Relaxed structures from a DFT study of Na on Ga's site in Ga2O3 (C2/m)

They can include metastable forms and reference structures, such as a clean host or a free molecule. Learned potentials proposed many of the starting structures, and made any amorphous part.

A periodic cell (Ga67NaO102), relaxed in HSE06:
170
Lattice="-3.3664 -4.563 -11.2802 -1.3865 -12.168 5.6401 -10.8923 6.084 -5.6401" pbc="T T T"
Ga -13.589 -1.528 -15.254
Ga -13.552 1.515 -15.26
O -13.096 -4.565 -13.49
O -13.106 -1.52 -13.489
O -13.087 1.516 -13.488
Ga -10.204 -3.045 -12.935
Ga -10.193 0.005 -12.937
O -9.204 -4.559 -12.663
O -9.222 -1.525 -12.632
Ga -13.435 -6.082 -12.332
Ga -13.427 -3.036 -12.329
Ga -13.444 0.005 -12.328
O -11.535 -6.1 -11.651
O -5.4 -4.55 -11.651
O -11.558 -3.046 -11.653
O -11.542 -0.005 -11.64
O -7.449 -6.078 -10.951
O -13.603 -7.597 -10.944
O -13.612 -4.574 -10.942
O -7.462 -3.05 -10.9
O -13.606 -1.516 -10.913
Ga -11.705 -4.574 -10.258
Ga -11.735 -10.661 -10.247
Ga -11.702 -7.613 -10.224
Ga -5.572 -6.02 -10.227
Ga -5.539 -3.017 -10.239
Ga -11.723 -1.522 -10.233
Ga -11.723 1.512 -10.23
O -9.806 -4.563 -9.953
O -3.653 -6.082 -9.925
O -9.821 -1.542 -9.888
O -9.813 1.504 -9.911
Ga -8.801 -9.163 -9.788
O -9.749 -7.625 -9.818
Ga -8.763 -6.052 -9.604
Ga -8.811 -3.059 -9.598
Ga -8.85 -0.02 -9.575
O -12.054 -12.172 -9.068
O -12.091 -9.155 -9.113
O -5.889 -7.533 -9.078
O -12.079 -6.078 -9.112
O -5.848 -4.508 -9.09
O -12.073 -3.054 -9.099
O -12.039 3.043 -9.082
O -5.885 -1.526 -9.046
O -12.058 -0.006 -9.048
O -6.481 -10.197 -8.698
O -7.728 -9.583 -8.239
O -8.128 -5.869 -7.956
O -8.363 -12.217 -7.776
O -8.386 -3.002 -7.822
O -8.389 0.004 -7.809
Ga -11.554 -3.075 -7.352
Ga -11.641 -9.134 -7.326
Ga -5.46 -7.567 -7.276
Ga -11.612 -6.113 -7.324
Ga -5.469 -4.546 -7.302
Ga -5.445 -1.522 -7.266
Ga -11.608 0.001 -7.272
Ga -11.571 3.056 -7.32
O -4.493 -12.125 -7.099
O -10.56 -10.632 -7.066
Ga -5.452 -10.592 -7.104
O -10.727 -7.635 -7.086
O -4.438 -9.101 -7.019
O -4.453 -6.053 -7.022
O -10.605 -4.594 -7.038
O -4.45 -3.036 -7
O -10.648 -1.526 -6.965
O -10.633 1.519 -6.965
O -10.602 4.576 -7.014
Na -8.637 -7.628 -6.757
Ga -8.667 -4.605 -6.702
Ga -2.549 -3.054 -6.685
Ga -8.706 -1.523 -6.652
Ga -8.7 1.532 -6.67
Ga -8.697 -13.743 -6.642
Ga -8.712 -10.786 -6.513
O -6.787 -13.696 -5.989
O -12.954 -9.165 -5.994
O -12.95 -6.078 -5.993
O -6.764 -4.499 -5.981
O -6.797 -1.493 -5.988
O -6.806 1.528 -5.983
O -6.802 -10.708 -5.897
O -6.627 -7.635 -5.87
O -2.713 -4.577 -5.275
O -8.869 -2.975 -5.254
O -2.699 -1.524 -5.282
O -8.874 0.013 -5.253
O -8.873 3.025 -5.264
O -8.864 -12.246 -5.203
O -8.824 -9.322 -5.25
O -8.813 -5.905 -5.214
Ga -6.975 -9.104 -4.566
Ga -13.066 -7.619 -4.611
Ga -6.977 -6.1 -4.618
Ga -6.961 -3.045 -4.591
Ga -6.961 -0.002 -4.58
Ga -6.972 3.039 -4.581
Ga -6.94 -12.175 -4.51
O -5.012 -15.208 -4.281
O -5.013 -12.182 -4.283
O -11.152 -7.602 -4.279
O -11.215 -4.547 -4.271
O -5.033 -3.027 -4.251
O -5.04 0.012 -4.271
O -5.028 -9.155 -4.218
O -5.049 -6.08 -4.217
O -11.265 -1.496 -4.221
O -11.259 1.501 -4.205
Ga -4.023 -13.699 -3.978
Ga -4.029 -10.664 -3.969
Ga -10.181 -9.142 -4.01
Ga -4.073 -7.608 -3.984
Ga -10.17 -6.059 -4.009
Ga -4.064 -4.561 -3.99
Ga -10.218 -3.033 -3.988
Ga -4.046 -1.508 -3.999
Ga -10.211 0.001 -3.971
O -7.271 -10.654 -3.379
O -7.346 -7.605 -3.398
O -7.26 -4.548 -3.425
O -7.283 -1.517 -3.426
O -7.296 1.521 -3.426
O -3.575 -13.7 -2.204
O -3.592 -10.673 -2.196
O -9.776 -9.133 -2.207
O -3.6 -7.608 -2.186
O -9.756 -6.066 -2.21
O -3.561 -4.569 -2.22
O -9.758 -3.027 -2.216
O -3.578 -1.507 -2.228
O -3.585 1.511 -2.198
Ga -6.835 -4.554 -1.669
Ga -6.821 -1.52 -1.659
Ga -6.832 -10.648 -1.616
Ga -6.849 -7.597 -1.645
O -5.837 -12.17 -1.351
O -12.003 -4.532 -1.394
O -5.854 -9.114 -1.333
O -5.853 -6.079 -1.333
O -5.837 -3.041 -1.337
Ga -3.96 -9.16 -1.078
Ga -10.081 -7.596 -1.071
Ga -3.944 -6.079 -1.068
Ga -10.082 -4.553 -1.057
Ga -3.918 -3.015 -1.103
Ga -3.929 -12.193 -1.038
Ga -3.928 -0.007 -1.044
O -2.047 -9.167 -0.433
O -8.201 -7.612 -0.358
O -8.171 -4.553 -0.365
O -2.031 -3.02 -0.389
O -2.044 -6.091 -0.246
O -10.245 -6.088 0.345
O -4.065 -4.541 0.278
O -4.101 -10.632 0.369
O -4.075 -7.57 0.418
Ga -2.178 -7.767 0.851
Ga -2.218 -10.7 1.049
Ga -2.224 -4.422 0.993
O -6.43 -9.116 1.392
O -6.441 -6.104 1.378
Ga -5.444 -10.639 1.67
Ga -5.432 -7.611 1.723
O -2.549 -12.191 2.208
O -2.563 -9.113 2.17
Ga -2.077 -12.154 3.977
Ga -2.115 -9.105 3.957

A periodic cell (Ga67NaO102, charge -1, net moment 1 μB), relaxed in HSE06:
170
Lattice="-3.3664 -4.563 -11.2802 -1.3865 -12.168 5.6401 -10.8923 6.084 -5.6401" pbc="T T T"
Ga -13.565 1.513 -15.26
O -13.092 -4.568 -13.49
O -13.101 -1.523 -13.487
O -13.094 1.518 -13.488
Ga -10.209 -3.05 -12.94
Ga -10.209 -0.005 -12.944
O -9.208 -4.564 -12.662
O -9.227 -1.529 -12.643
Ga -13.428 -6.091 -12.336
Ga -13.443 -3.045 -12.33
Ga -13.447 0 -12.328
O -11.545 -6.096 -11.656
O -11.56 -3.041 -11.652
O -5.404 -4.56 -11.65
O -11.554 -0.006 -11.647
O -13.597 -7.612 -10.933
O -7.454 -6.088 -10.932
O -13.604 -4.563 -10.931
O -7.465 -3.052 -10.903
O -13.613 -1.519 -10.92
Ga -11.747 -10.668 -10.252
Ga -11.72 -7.604 -10.224
Ga -5.578 -6.084 -10.216
Ga -11.718 -4.557 -10.244
Ga -5.55 -3.036 -10.239
Ga -11.725 -1.52 -10.234
Ga -11.724 1.522 -10.232
O -9.816 -4.552 -9.956
O -9.791 -7.593 -9.871
O -3.655 -6.094 -9.917
O -9.814 -1.529 -9.906
O -9.816 1.508 -9.911
Ga -8.863 -9.147 -9.787
Ga -8.786 -6.047 -9.598
Ga -8.818 -3.051 -9.601
Ga -8.834 -0.011 -9.599
O -12.064 -12.183 -9.077
O -12.093 -9.156 -9.116
O -5.903 -7.615 -9.057
O -12.093 -6.066 -9.108
O -5.844 -4.543 -9.095
O -12.067 -3.037 -9.078
O -5.882 -1.523 -9.068
O -12.062 0 -9.072
O -12.044 3.05 -9.075
O -8.246 -9.359 -8.006
O -8.161 -5.858 -7.948
O -8.381 -12.198 -7.81
O -8.364 -2.998 -7.835
O -8.362 0.007 -7.833
Ga -5.453 -13.692 -7.298
Ga -5.432 -10.655 -7.287
Ga -11.656 -9.133 -7.326
Ga -5.453 -7.596 -7.262
Ga -11.621 -6.095 -7.322
Ga -5.468 -4.559 -7.305
Ga -11.596 -3.049 -7.302
Ga -5.443 -1.519 -7.29
Ga -11.602 -0.002 -7.297
Ga -11.59 3.041 -7.301
O -10.744 -7.629 -7.1
O -4.45 -12.178 -7.023
O -10.607 -10.64 -7.044
O -4.449 -9.134 -7.028
O -4.454 -6.069 -7.029
O -10.62 -4.571 -7.031
O -4.455 -3.04 -7.014
O -10.622 -1.519 -7.003
O -10.613 1.516 -7.005
O -10.608 4.561 -7.013
Ga -8.696 -13.723 -6.662
Na -8.673 -7.564 -6.674
Ga -8.677 -4.582 -6.696
Ga -2.557 -3.048 -6.679
Ga -8.697 -1.517 -6.67
Ga -8.692 1.525 -6.684
Ga -8.723 -10.735 -6.56
O -6.789 -13.699 -5.995
O -6.781 -10.692 -6.011
O -12.964 -9.155 -5.989
O -12.951 -6.065 -5.991
O -6.759 -4.504 -5.985
O -6.785 -1.495 -6
O -6.791 1.525 -6.004
O -6.63 -7.619 -5.868
O -2.72 -4.57 -5.275
O -8.852 -2.984 -5.271
O -2.702 -1.517 -5.276
O -8.85 0.01 -5.272
O -8.855 3.031 -5.277
O -8.856 -12.229 -5.239
O -8.822 -9.326 -5.221
O -8.816 -5.879 -5.194
Ga -6.928 -12.172 -4.573
Ga -6.961 -9.107 -4.605
Ga -13.073 -7.602 -4.604
Ga -6.974 -6.095 -4.611
Ga -6.952 -3.044 -4.601
Ga -6.95 -0.005 -4.596
Ga -6.963 3.033 -4.598
O -5.02 -15.207 -4.278
O -5.012 -12.18 -4.269
O -11.154 -7.602 -4.284
O -11.209 -4.546 -4.259
O -5.029 -3.022 -4.259
O -11.205 -1.51 -4.255
O -5.036 0.008 -4.265
O -11.184 1.514 -4.266
O -5.029 -9.149 -4.23
O -5.043 -6.073 -4.226
Ga -4.027 -13.698 -3.975
Ga -4.034 -10.655 -3.968
Ga -10.183 -9.142 -4.002
Ga -4.076 -7.607 -3.987
Ga -10.178 -6.058 -3.999
Ga -4.064 -4.555 -3.981
Ga -10.2 -3.037 -3.995
Ga -4.041 -1.509 -3.982
Ga -10.191 -0.004 -3.98
Ga -10.195 3.037 -3.979
O -7.242 -10.662 -3.424
O -7.337 -7.608 -3.406
O -7.249 -4.541 -3.425
O -7.28 -1.518 -3.433
O -7.295 1.515 -3.436
O -3.579 -13.695 -2.198
O -3.589 -10.651 -2.189
O -9.761 -9.133 -2.209
O -3.598 -7.606 -2.203
O -9.755 -6.08 -2.206
O -3.579 -4.554 -2.21
O -9.736 -3.044 -2.218
O -3.58 -1.514 -2.21
O -3.596 1.512 -2.195
Ga -6.82 -10.646 -1.651
Ga -6.84 -7.6 -1.654
Ga -6.83 -4.558 -1.667
Ga -6.826 -1.526 -1.66
O -5.835 -12.17 -1.356
O -5.845 -6.08 -1.351
O -11.99 -4.562 -1.374
O -5.847 -9.117 -1.346
O -5.837 -3.042 -1.339
Ga -10.081 -7.607 -1.068
Ga -3.926 -6.085 -1.068
Ga -10.072 -4.562 -1.059
Ga -3.916 -3.03 -1.062
Ga -3.927 -12.173 -1.035
Ga -3.936 -9.124 -1.041
Ga -3.929 -0.008 -1.035
O -2.053 -9.112 -0.36
O -8.196 -7.614 -0.367
O -2.05 -6.081 -0.352
O -8.175 -4.563 -0.372
O -2.037 -3.045 -0.357
O -10.251 -6.099 0.35
O -4.085 -4.561 0.329
O -4.103 -10.633 0.376
O -4.106 -7.592 0.384
Ga -2.213 -10.643 1.049
Ga -2.224 -7.601 1.051
Ga -2.198 -4.553 1.054
O -6.466 -6.113 1.342
O -6.437 -9.124 1.386
Ga -5.442 -10.64 1.671
Ga -5.446 -7.608 1.69
O -2.542 -12.172 2.204
O -2.564 -9.117 2.213
O -2.588 -6.062 2.225
Ga -2.083 -12.168 3.976

A periodic cell (Ga67NaO102, charge -2), relaxed in HSE06:
170
Lattice="-3.3664 -4.563 -11.2802 -1.3865 -12.168 5.6401 -10.8923 6.084 -5.6401" pbc="T T T"
Ga -13.551 1.517 -15.259
O -13.101 -4.568 -13.494
O -13.108 -1.527 -13.487
O -13.1 1.515 -13.483
Ga -10.215 -3.047 -12.94
Ga -10.21 0 -12.94
O -9.214 -4.56 -12.663
O -9.234 -1.529 -12.644
Ga -13.438 -6.091 -12.334
Ga -13.464 -3.047 -12.332
Ga -13.46 -0.006 -12.326
O -11.548 -6.089 -11.661
O -5.398 -4.557 -11.65
O -11.568 -3.041 -11.656
O -11.564 -0.012 -11.647
O -13.589 -7.609 -10.931
O -7.454 -6.078 -10.928
O -13.611 -4.56 -10.93
O -7.464 -3.052 -10.901
O -13.621 -1.522 -10.92
Ga -11.721 -4.556 -10.251
Ga -11.718 -10.658 -10.243
Ga -11.692 -7.608 -10.222
Ga -5.569 -6.08 -10.219
Ga -5.544 -3.029 -10.244
Ga -11.725 -1.519 -10.241
Ga -11.723 1.521 -10.236
O -9.819 -4.552 -9.956
O -9.778 -7.605 -9.881
O -3.643 -6.086 -9.922
O -9.812 -1.527 -9.91
O -9.823 1.504 -9.898
Ga -8.794 -9.149 -9.594
Ga -8.796 -6.059 -9.599
Ga -8.818 -3.051 -9.605
Ga -8.813 -0.007 -9.626
O -12.066 -12.179 -9.075
O -12.094 -9.15 -9.11
O -5.879 -7.603 -9.069
O -12.094 -6.062 -9.113
O -5.832 -4.537 -9.097
O -12.067 -3.035 -9.083
O -5.88 -1.519 -9.072
O -12.07 -0.001 -9.08
O -12.052 3.047 -9.073
O -8.153 -5.85 -7.955
O -8.153 -9.362 -7.949
O -8.366 -12.213 -7.824
O -8.363 -2.998 -7.838
O -8.361 0.008 -7.845
Ga -5.446 -13.691 -7.298
Ga -5.47 -10.651 -7.303
Ga -11.637 -9.129 -7.322
Ga -5.488 -7.606 -7.266
Ga -11.634 -6.082 -7.324
Ga -5.465 -4.563 -7.306
Ga -11.591 -3.043 -7.309
Ga -5.44 -1.52 -7.297
Ga -11.602 0.002 -7.309
Ga -11.593 3.042 -7.3
O -10.77 -7.606 -7.069
O -4.456 -12.173 -7.02
O -10.625 -10.645 -7.026
O -4.468 -9.135 -7.032
O -4.464 -6.08 -7.03
O -10.62 -4.566 -7.034
O -4.454 -3.041 -7.014
O -10.615 -1.514 -7.018
O -10.611 1.518 -7.013
O -10.604 4.559 -7.011
Ga -8.699 -13.695 -6.658
Ga -8.678 -10.623 -6.69
Na -8.674 -7.606 -6.721
Ga -8.673 -4.588 -6.697
Ga -2.555 -3.049 -6.676
Ga -8.692 -1.514 -6.679
Ga -8.692 1.522 -6.689
O -6.781 -13.711 -5.997
O -6.756 -10.71 -5.976
O -12.966 -9.155 -5.987
O -12.96 -6.056 -5.985
O -6.754 -4.503 -5.984
O -6.783 -1.493 -6.004
O -6.791 1.523 -6.001
O -6.63 -7.607 -5.849
O -8.847 -12.223 -5.261
O -2.725 -4.57 -5.272
O -8.84 -2.993 -5.278
O -2.703 -1.516 -5.269
O -8.85 0.009 -5.277
O -8.851 3.033 -5.275
O -8.816 -9.327 -5.194
O -8.814 -5.887 -5.199
Ga -6.943 -12.158 -4.59
Ga -6.973 -9.111 -4.603
Ga -13.072 -7.608 -4.603
Ga -6.975 -6.099 -4.605
Ga -6.947 -3.048 -4.6
Ga -6.951 -0.002 -4.6
Ga -6.962 3.04 -4.594
O -5.009 -15.205 -4.275
O -5.013 -12.184 -4.255
O -11.159 -7.611 -4.268
O -11.2 -4.559 -4.261
O -5.026 -3.017 -4.261
O -11.172 -1.534 -4.284
O -5.036 0.013 -4.26
O -11.177 1.517 -4.284
O -5.035 -9.143 -4.22
O -5.04 -6.065 -4.223
Ga -4.018 -13.693 -3.972
Ga -4.046 -10.654 -3.968
Ga -10.177 -9.152 -3.999
Ga -4.08 -7.602 -3.98
Ga -10.172 -6.074 -4.002
Ga -4.062 -4.55 -3.968
Ga -10.182 -3.055 -3.996
Ga -4.04 -1.504 -3.971
Ga -10.202 -0.008 -3.986
Ga -10.198 3.037 -3.981
O -7.242 -10.665 -3.408
O -7.337 -7.605 -3.397
O -7.244 -4.541 -3.416
O -7.281 -1.516 -3.439
O -7.297 1.516 -3.437
O -3.579 -13.693 -2.191
O -3.592 -10.648 -2.187
O -9.76 -9.133 -2.202
O -3.601 -7.6 -2.199
O -9.753 -6.084 -2.206
O -3.586 -4.548 -2.198
O -9.734 -3.047 -2.217
O -3.586 -1.514 -2.199
O -3.603 1.518 -2.189
Ga -6.816 -4.558 -1.651
Ga -6.83 -1.521 -1.664
Ga -6.817 -10.647 -1.644
Ga -6.836 -7.601 -1.65
O -5.84 -6.085 -1.357
O -11.982 -4.564 -1.373
O -5.837 -3.031 -1.351
O -5.835 -12.172 -1.345
O -5.845 -9.119 -1.339
Ga -10.076 -7.607 -1.062
Ga -10.063 -4.565 -1.054
Ga -3.931 -12.168 -1.029
Ga -3.935 -9.117 -1.038
Ga -3.93 -6.075 -1.041
Ga -3.926 -3.035 -1.029
Ga -3.931 -0.002 -1.03
O -2.045 -9.117 -0.366
O -8.191 -7.614 -0.364
O -2.044 -6.085 -0.373
O -8.176 -4.561 -0.374
O -2.035 -3.038 -0.357
O -4.104 -10.63 0.382
O -4.097 -7.6 0.381
O -10.238 -6.097 0.352
O -4.09 -4.559 0.354
Ga -2.196 -7.616 1.038
Ga -2.208 -10.65 1.051
Ga -2.212 -4.564 1.062
O -6.452 -6.095 1.338
O -6.438 -9.116 1.383
Ga -5.444 -10.629 1.678
Ga -5.444 -7.591 1.685
O -2.541 -12.177 2.208
O -2.543 -9.13 2.209
O -2.476 -6.108 2.185
Ga -2.077 -12.169 3.979

A periodic cell (Ga67NaO102), relaxed in DD-r2SCAN (26.5% exact exchange):
170
Lattice="-3.3153 -4.5262 -11.2031 -1.3831 -12.0698 5.6015 -10.7797 6.0349 -5.6015" pbc="T T T"
Ga -13.393 1.503 -15.158
O -12.939 -4.526 -13.399
O -12.949 -1.506 -13.399
O -12.932 1.505 -13.399
Ga -10.079 0.006 -12.852
Ga -10.089 -3.019 -12.849
O -9.093 -4.521 -12.581
O -9.11 -1.511 -12.552
Ga -13.282 -6.034 -12.249
Ga -13.275 -3.009 -12.246
Ga -13.294 0.006 -12.245
O -11.403 -6.049 -11.569
O -5.326 -4.512 -11.572
O -11.424 -3.019 -11.571
O -11.41 -0.004 -11.56
O -13.457 -7.535 -10.874
O -7.363 -6.028 -10.88
O -13.467 -4.535 -10.873
O -7.373 -3.025 -10.832
O -13.461 -1.502 -10.844
Ga -11.609 -10.574 -10.18
Ga -11.577 -7.549 -10.155
Ga -5.503 -5.972 -10.162
Ga -11.578 -4.534 -10.189
Ga -5.47 -2.993 -10.172
Ga -11.594 -1.508 -10.165
Ga -11.595 1.501 -10.162
O -3.602 -6.034 -9.858
O -9.698 -4.525 -9.881
O -9.646 -7.559 -9.754
O -9.71 -1.528 -9.821
O -9.703 1.494 -9.845
Ga -8.705 -9.086 -9.722
Ga -8.66 -6.003 -9.54
Ga -8.703 -3.033 -9.534
Ga -8.742 -0.018 -9.515
O -11.968 -9.079 -9.052
O -11.933 -12.073 -9.009
O -5.826 -7.475 -9.02
O -11.958 -6.026 -9.049
O -5.783 -4.472 -9.032
O -11.95 -3.027 -9.037
O -5.822 -1.513 -8.987
O -11.935 -0.005 -8.989
O -11.918 3.019 -9.021
O -6.4 -10.123 -8.647
O -7.64 -9.506 -8.181
O -8.027 -5.82 -7.902
O -8.282 -2.977 -7.771
O -8.287 0.004 -7.761
O -8.259 -12.118 -7.731
Ga -11.522 -9.061 -7.278
Ga -11.491 -6.06 -7.274
Ga -5.412 -4.509 -7.256
Ga -11.437 -3.048 -7.302
Ga -11.454 3.033 -7.273
Ga -5.402 -7.504 -7.233
Ga -5.386 -1.509 -7.221
Ga -11.492 0.003 -7.224
O -4.431 -12.03 -7.052
Ga -5.382 -10.507 -7.059
O -10.444 -10.547 -7.026
O -4.38 -9.024 -6.978
O -10.61 -7.573 -7.042
O -4.397 -6.003 -6.979
O -10.488 -4.553 -6.994
O -4.395 -3.012 -6.957
O -10.487 4.54 -6.971
O -10.533 -1.511 -6.921
O -10.518 1.508 -6.922
Na -8.539 -7.566 -6.717
Ga -8.572 -4.566 -6.655
Ga -8.6 -13.628 -6.6
Ga -2.512 -3.029 -6.641
Ga -8.61 -1.509 -6.61
Ga -8.604 1.52 -6.63
Ga -8.611 -10.692 -6.483
O -12.818 -9.09 -5.952
O -12.813 -6.028 -5.952
O -6.708 -13.584 -5.947
O -6.721 -10.622 -5.863
O -6.686 -4.462 -5.937
O -6.72 -1.48 -5.946
O -6.728 1.517 -5.943
O -6.551 -7.573 -5.832
O -2.666 -1.51 -5.251
O -8.771 -12.144 -5.179
O -8.732 -9.244 -5.225
O -8.724 -5.861 -5.186
O -2.681 -4.539 -5.244
O -8.778 -2.952 -5.225
O -8.782 0.013 -5.224
O -8.782 3.002 -5.236
Ga -12.937 -7.556 -4.582
Ga -6.904 -6.05 -4.591
Ga -6.888 -3.019 -4.562
Ga -6.888 -0.001 -4.553
Ga -6.9 3.015 -4.555
Ga -6.868 -12.076 -4.486
Ga -6.902 -9.029 -4.541
O -4.958 -15.084 -4.253
O -4.959 -12.083 -4.252
O -4.975 -9.081 -4.189
O -11.044 -7.54 -4.249
O -4.996 -6.029 -4.187
O -11.102 -4.509 -4.24
O -4.98 -3.001 -4.22
O -11.15 -1.482 -4.189
O -4.987 0.012 -4.241
O -11.145 1.488 -4.175
Ga -3.973 -13.587 -3.952
Ga -10.071 -9.066 -3.988
Ga -4.023 -7.546 -3.959
Ga -10.063 -6.011 -3.984
Ga -4.014 -4.523 -3.963
Ga -10.107 -3.009 -3.961
Ga -3.996 -1.494 -3.972
Ga -3.978 -10.577 -3.943
Ga -10.098 0.002 -3.945
Ga -10.113 3.01 -3.949
O -7.204 -10.568 -3.361
O -7.276 -7.543 -3.379
O -7.194 -4.51 -3.403
O -7.216 -1.504 -3.404
O -7.23 1.51 -3.405
O -3.529 -13.589 -2.19
O -3.546 -10.585 -2.183
O -9.671 -9.058 -2.198
O -3.553 -7.544 -2.174
O -9.651 -6.017 -2.198
O -3.515 -4.531 -2.205
O -9.65 -3.003 -2.203
O -3.533 -1.493 -2.214
O -3.539 1.502 -2.187
Ga -6.774 -4.517 -1.661
Ga -6.768 -10.561 -1.611
Ga -6.786 -7.534 -1.638
Ga -6.758 -1.507 -1.649
O -11.883 -4.496 -1.39
O -5.777 -12.071 -1.347
O -5.794 -9.039 -1.33
O -5.793 -6.029 -1.329
O -5.778 -3.016 -1.334
Ga -3.917 -9.084 -1.072
Ga -9.981 -7.535 -1.067
Ga -3.903 -6.029 -1.061
Ga -9.982 -4.517 -1.051
Ga -3.878 -2.989 -1.094
Ga -3.888 -12.093 -1.033
Ga -3.887 -0.004 -1.038
O -2.024 -9.091 -0.426
O -8.12 -7.55 -0.356
O -8.09 -4.516 -0.36
O -2.009 -2.995 -0.384
O -2.022 -6.039 -0.242
O -10.151 -6.038 0.336
O -4.031 -4.503 0.277
O -4.065 -10.544 0.361
O -4.039 -7.508 0.409
Ga -2.16 -7.699 0.85
Ga -2.2 -10.611 1.038
Ga -2.205 -4.39 0.985
O -6.375 -9.042 1.381
O -6.386 -6.055 1.367
Ga -5.39 -10.552 1.656
Ga -5.381 -7.551 1.705
O -2.536 -12.09 2.19
O -2.549 -9.037 2.155
Ga -2.068 -12.055 3.946
Ga -2.104 -9.032 3.929

A periodic cell (Ga67NaO102, charge -1, net moment 1 μB), relaxed in DD-r2SCAN (26.5% exact exchange):
170
Lattice="-3.3153 -4.5262 -11.2031 -1.3831 -12.0698 5.6015 -10.7797 6.0349 -5.6015" pbc="T T T"
Ga -13.408 1.501 -15.157
O -12.939 -4.53 -13.399
O -12.947 -1.51 -13.397
O -12.942 1.506 -13.398
Ga -10.097 -3.025 -12.852
Ga -10.098 -0.005 -12.857
O -9.099 -4.527 -12.578
O -9.117 -1.516 -12.561
Ga -13.28 -6.041 -12.252
Ga -13.295 -3.019 -12.246
Ga -13.3 0 -12.245
O -11.415 -6.045 -11.573
O -5.332 -4.523 -11.569
O -11.429 -3.015 -11.569
O -11.425 -0.006 -11.565
O -13.454 -7.549 -10.862
O -7.37 -6.039 -10.86
O -13.461 -4.526 -10.861
O -7.379 -3.027 -10.833
O -13.471 -1.507 -10.85
Ga -11.622 -10.581 -10.183
Ga -11.597 -7.54 -10.153
Ga -11.592 -4.52 -10.175
Ga -5.483 -3.011 -10.171
Ga -11.6 -1.508 -10.166
Ga -11.599 1.509 -10.164
Ga -5.51 -6.036 -10.149
O -9.709 -4.516 -9.883
O -9.688 -7.528 -9.804
O -3.607 -6.045 -9.849
O -9.707 -1.518 -9.837
O -9.709 1.496 -9.842
Ga -8.766 -9.07 -9.726
Ga -8.683 -5.999 -9.532
Ga -8.713 -3.026 -9.536
Ga -8.73 -0.011 -9.534
O -11.973 -9.082 -9.053
O -11.944 -12.084 -9.016
O -5.841 -7.555 -8.999
O -11.973 -6.015 -9.044
O -5.781 -4.506 -9.035
O -11.947 -3.012 -9.016
O -5.82 -1.51 -9.008
O -11.941 0 -9.011
O -11.926 3.025 -9.014
O -8.152 -9.272 -7.951
O -8.061 -5.812 -7.892
O -8.281 -12.096 -7.759
O -8.261 -2.973 -7.782
O -8.262 0.007 -7.782
Ga -5.395 -13.581 -7.25
Ga -11.538 -9.06 -7.276
Ga -11.501 -6.044 -7.272
Ga -5.413 -4.523 -7.258
Ga -11.48 -3.023 -7.253
Ga -11.474 3.017 -7.254
Ga -5.373 -10.569 -7.24
Ga -5.399 -7.534 -7.218
Ga -5.385 -1.508 -7.242
Ga -11.485 -0.001 -7.25
O -10.627 -7.567 -7.057
O -4.395 -12.08 -6.979
O -10.494 -10.556 -7.001
O -4.395 -9.058 -6.985
O -4.401 -6.02 -6.985
O -10.505 -4.532 -6.986
O -4.402 -3.017 -6.97
O -10.507 -1.505 -6.959
O -10.499 1.505 -6.961
O -10.495 4.524 -6.969
Ga -8.602 -13.61 -6.619
Na -8.58 -7.501 -6.627
Ga -8.583 -4.544 -6.648
Ga -2.522 -3.024 -6.635
Ga -8.602 -1.504 -6.625
Ga -8.598 1.513 -6.639
Ga -8.631 -10.647 -6.516
O -6.714 -13.588 -5.953
O -6.707 -10.606 -5.97
O -6.71 -1.482 -5.955
O -6.715 1.514 -5.961
O -12.83 -9.081 -5.946
O -12.817 -6.016 -5.948
O -6.683 -4.467 -5.939
O -6.558 -7.557 -5.828
O -8.767 -12.13 -5.208
O -8.735 -9.247 -5.192
O -8.729 -5.834 -5.164
O -2.69 -4.534 -5.244
O -8.762 -2.961 -5.24
O -2.672 -1.505 -5.245
O -8.761 0.01 -5.241
O -8.765 3.008 -5.247
Ga -6.891 -9.033 -4.576
Ga -12.946 -7.54 -4.575
Ga -6.903 -6.045 -4.582
Ga -6.881 -3.018 -4.57
Ga -6.88 -0.003 -4.566
Ga -6.892 3.01 -4.569
Ga -6.858 -12.074 -4.545
O -11.048 -7.54 -4.252
O -4.968 -15.084 -4.249
O -4.961 -12.082 -4.239
O -4.98 -9.076 -4.2
O -4.993 -6.023 -4.195
O -11.099 -4.509 -4.227
O -4.977 -2.996 -4.228
O -11.094 -1.499 -4.225
O -4.985 0.009 -4.235
O -11.073 1.501 -4.236
Ga -10.078 -9.067 -3.976
Ga -4.029 -7.545 -3.961
Ga -10.074 -6.011 -3.972
Ga -4.017 -4.517 -3.955
Ga -10.092 -3.014 -3.968
Ga -3.992 -1.495 -3.955
Ga -10.084 -0.005 -3.954
Ga -10.088 3.012 -3.953
Ga -3.979 -13.587 -3.948
Ga -3.986 -10.569 -3.942
O -7.178 -10.576 -3.402
O -7.27 -7.546 -3.385
O -7.184 -4.504 -3.402
O -7.214 -1.505 -3.409
O -7.229 1.504 -3.413
O -3.536 -13.585 -2.185
O -3.546 -10.564 -2.176
O -9.658 -9.059 -2.196
O -3.555 -7.545 -2.191
O -9.652 -6.031 -2.192
O -3.536 -4.518 -2.196
O -9.633 -3.02 -2.204
O -3.537 -1.501 -2.195
O -3.552 1.501 -2.182
Ga -6.77 -4.521 -1.657
Ga -6.759 -10.559 -1.642
Ga -6.778 -7.538 -1.645
Ga -6.765 -1.513 -1.649
O -5.777 -12.071 -1.351
O -11.874 -4.525 -1.369
O -5.789 -9.043 -1.34
O -5.787 -6.03 -1.344
O -5.779 -3.018 -1.333
Ga -9.984 -7.546 -1.061
Ga -3.887 -6.036 -1.062
Ga -9.975 -4.526 -1.052
Ga -3.877 -3.005 -1.055
Ga -3.888 -12.073 -1.03
Ga -3.897 -9.05 -1.035
Ga -3.89 -0.007 -1.028
O -2.031 -9.038 -0.355
O -8.117 -7.552 -0.363
O -8.096 -4.526 -0.365
O -2.016 -3.02 -0.353
O -2.028 -6.031 -0.348
O -10.159 -6.049 0.342
O -4.051 -4.524 0.324
O -4.069 -10.547 0.368
O -4.072 -7.53 0.375
Ga -2.197 -10.557 1.039
Ga -2.206 -7.539 1.043
Ga -2.182 -4.519 1.044
O -6.411 -6.063 1.337
O -6.382 -9.05 1.378
Ga -5.39 -10.553 1.658
Ga -5.393 -7.546 1.677
O -2.533 -12.073 2.188
O -2.554 -9.043 2.196
O -2.574 -6.015 2.208
Ga -2.077 -12.07 3.946
